Relaxed structures: NbCrTe5

Films of NbCrTe5 with (010) faces were cut to different thicknesses. Each has the bulk's composition, and bare surfaces. Indices refer to the conventional cell of the ordered crystal (P21/m). The in-plane lattice was held at the bulk's, and all atoms relaxed.

NbCrTe5 (P21/m), spin-polarized, relaxed in r2SCAN:
{"group": "P2_1/m", "cell": {"a": 10.267, "b": 3.783, "c": 11.409, "beta": 114.38}, "sites": [["Cr", "2e", 0.0666, 0.75, 0.3861], ["Nb", "2e", 0.2262, 0.25, 0.1242], ["Te", "2e", 0.0203, 0.75, 0.1328], ["Te", "2e", 0.1349, 0.75, 0.6433], ["Te", "2e", 0.2666, 0.25, 0.4001], ["Te", "2e", 0.3218, 0.75, 0.9839], ["Te", "2e", 0.4512, 0.75, 0.2482]]}

The (010) surface of NbCrTe5 (P21/m), 5.7 Å film, spin-polarized, relaxed in PBEsol:
21
Lattice="11.1797 -0.0198 0 -4.2338 8.8439 0 0 0 16.8213" pbc="T T F"
Te 3.492 7.155 5.933
Te 0.783 0.922 6.306
Te 4.355 4.45 6.353
Te -1.849 6.1 6.548
Te -0.042 8.08 6.507
Cr 2.106 3.191 6.833
Nb 9.493 0.021 7.136
Te 7.154 0.944 8.411
Te 3.705 1.843 8.411
Te 9.42 2.541 8.411
Te 1.34 5.104 8.411
Cr 3.878 6.134 8.411
Te 6.52 6.776 8.411
Nb -2.077 8.209 8.411
Nb 9.493 0.021 9.685
Cr 2.106 3.191 9.988
Te -1.849 6.1 10.273
Te -0.042 8.08 10.314
Te 0.783 0.922 10.515
Te 4.355 4.45 10.468
Te 3.492 7.155 10.888

The (010) surface of NbCrTe5 (P21/m), 5.7 Å film, spin-polarized, relaxed in r2SCAN:
21
Lattice="11.7837 -0.2527 0 -4.6462 9.1567 0 0 0 16.8213" pbc="T T F"
Te 3.599 7.329 5.951
Te 4.488 4.602 6.191
Te 0.835 0.928 6.297
Te -2.332 6.315 6.518
Te -0.366 8.114 6.514
Cr 2.319 3.161 6.797
Nb 10.082 -0.084 7.126
Te 7.741 0.938 8.411
Te 3.899 1.734 8.411
Te 10.026 2.441 8.411
Te 1.314 5.007 8.411
Cr 3.897 6.084 8.411
Te 6.607 6.949 8.411
Nb -2.42 8.441 8.411
Nb 10.082 -0.084 9.695
Cr 2.319 3.161 10.024
Te -2.332 6.315 10.303
Te -0.366 8.114 10.307
Te 0.835 0.928 10.525
Te 4.488 4.602 10.63
Te 3.599 7.329 10.87

The (010) surface of NbCrTe5 (P21/m), 7.6 Å film, spin-polarized, relaxed in PBEsol:
28
Lattice="11.1797 -0.0198 0 -4.2338 8.8439 0 0 0 18.732" pbc="T T F"
Te 3.72 7.38 5.838
Te 0.869 0.664 6.216
Te 4.752 3.615 6.433
Te -2.056 6.349 6.649
Te -0.041 8.236 6.79
Nb 9.423 0.432 6.997
Cr 2.98 1.924 7.163
Te 9.676 3.013 8.044
Cr 4.213 5.675 7.967
Te 7.21 1.824 8.115
Te 1.989 4.129 8.328
Te 6.224 7.482 8.67
Nb -2.083 8.109 8.77
Te 2.837 7.524 9.333
Te 4.109 1.3 9.399
Nb 9.028 0.716 9.962
Te 0.721 1.342 10.062
Te 4.957 4.695 10.404
Te -0.265 7 10.617
Te -2.731 5.811 10.688
Cr 2.732 3.149 10.765
Cr 3.965 6.9 11.569
Nb -2.477 8.392 11.735
Te 6.987 0.588 11.942
Te 9.002 2.476 12.083
Te 2.194 5.209 12.299
Te 6.077 8.161 12.516
Te 3.226 1.444 12.894

The (010) surface of NbCrTe5 (P21/m), 7.6 Å film, spin-polarized, relaxed in r2SCAN:
28
Lattice="11.7837 -0.2527 0 -4.6462 9.1567 0 0 0 18.732" pbc="T T F"
Te 3.951 7.514 5.737
Te 0.874 0.77 6.038
Te 4.949 3.698 6.348
Te -2.494 6.719 6.61
Te -0.413 8.493 6.759
Nb 10.076 0.228 6.912
Cr 3.098 1.989 7.049
Te 7.797 1.56 8.027
Te 10.208 2.807 8.039
Cr 4.345 5.72 8.005
Te 2.053 4.197 8.25
Te 6.408 7.579 8.627
Nb -2.423 8.407 8.811
Te 4.219 1.327 9.349
Te 2.919 7.577 9.383
Nb 9.561 0.497 9.921
Te 0.73 1.325 10.105
Te 5.085 4.707 10.482
Cr 2.793 3.184 10.727
Te -3.071 6.097 10.693
Te -0.66 7.344 10.705
Cr 4.039 6.915 11.683
Nb -2.939 8.676 11.82
Te 7.551 0.411 11.973
Te 9.631 2.185 12.122
Te 2.189 5.206 12.384
Te 6.264 8.134 12.694
Te 3.187 1.39 12.995

The (010) surface of NbCrTe5 (P21/m), 9.6 Å film, spin-polarized, relaxed in PBEsol:
35
Lattice="11.1797 -0.0198 0 -4.2338 8.8439 0 0 0 20.6427" pbc="T T F"
Te 3.285 7.805 6.276
Te 0.868 0.97 6.4
Te 4.776 4.351 6.393
Te -0.353 7.089 6.546
Te -2.791 5.886 6.598
Cr 2.828 2.765 6.851
Nb 9.363 0.695 7.123
Cr 3.933 5.999 8.288
Te 1.737 4.466 8.436
Te 4.006 1.196 8.505
Te 7.293 1.906 8.471
Te -1.371 3.084 8.466
Nb -2.242 7.892 8.474
Te 6.058 7.617 8.632
Nb 9.243 0.862 10.321
Te 1.018 0.984 10.321
Cr 2.91 2.912 10.321
Te 4.974 4.563 10.321
Te -2.775 5.818 10.321
Te -0.267 7.023 10.321
Te 2.994 7.589 10.321
Te 6.058 7.617 12.011
Te 4.006 1.196 12.138
Te 7.293 1.906 12.172
Te -1.371 3.084 12.177
Te 1.737 4.466 12.207
Nb -2.242 7.892 12.169
Cr 3.933 5.999 12.354
Nb 9.363 0.695 13.52
Cr 2.828 2.765 13.792
Te -2.791 5.886 14.045
Te -0.353 7.089 14.097
Te 0.868 0.97 14.243
Te 4.776 4.351 14.249
Te 3.285 7.805 14.367

The (010) surface of NbCrTe5 (P21/m), 9.6 Å film, spin-polarized, relaxed in r2SCAN:
35
Lattice="11.7837 -0.2527 0 -4.6462 9.1567 0 0 0 20.6427" pbc="T T F"
Te 3.626 7.885 6
Te 0.875 0.952 6.248
Te 4.823 4.464 6.254
Te 8.645 5.879 6.518
Te -0.739 7.342 6.517
Cr 2.82 2.846 6.69
Nb 10.007 0.394 7.099
Cr 4.024 6.053 8.295
Te 4.051 1.248 8.383
Te 7.905 1.634 8.436
Te -1.439 3.092 8.439
Te 1.775 4.524 8.4
Nb -2.642 8.23 8.371
Te 6.248 7.624 8.622
Nb 9.849 0.603 10.321
Te 1.043 0.978 10.321
Cr 2.96 2.921 10.321
Te 5.082 4.542 10.321
Te -3.025 6.124 10.321
Te -0.655 7.46 10.321
Te 3.064 7.689 10.321
Te 6.248 7.624 12.02
Te 7.905 1.634 12.207
Te -1.439 3.092 12.204
Te 1.775 4.524 12.242
Te 4.051 1.248 12.259
Cr 4.024 6.053 12.347
Nb -2.642 8.23 12.271
Nb 10.007 0.394 13.543
Cr 2.82 2.846 13.953
Te 8.645 5.879 14.125
Te -0.739 7.342 14.126
Te 0.875 0.952 14.395
Te 4.823 4.464 14.389
Te 3.626 7.885 14.642
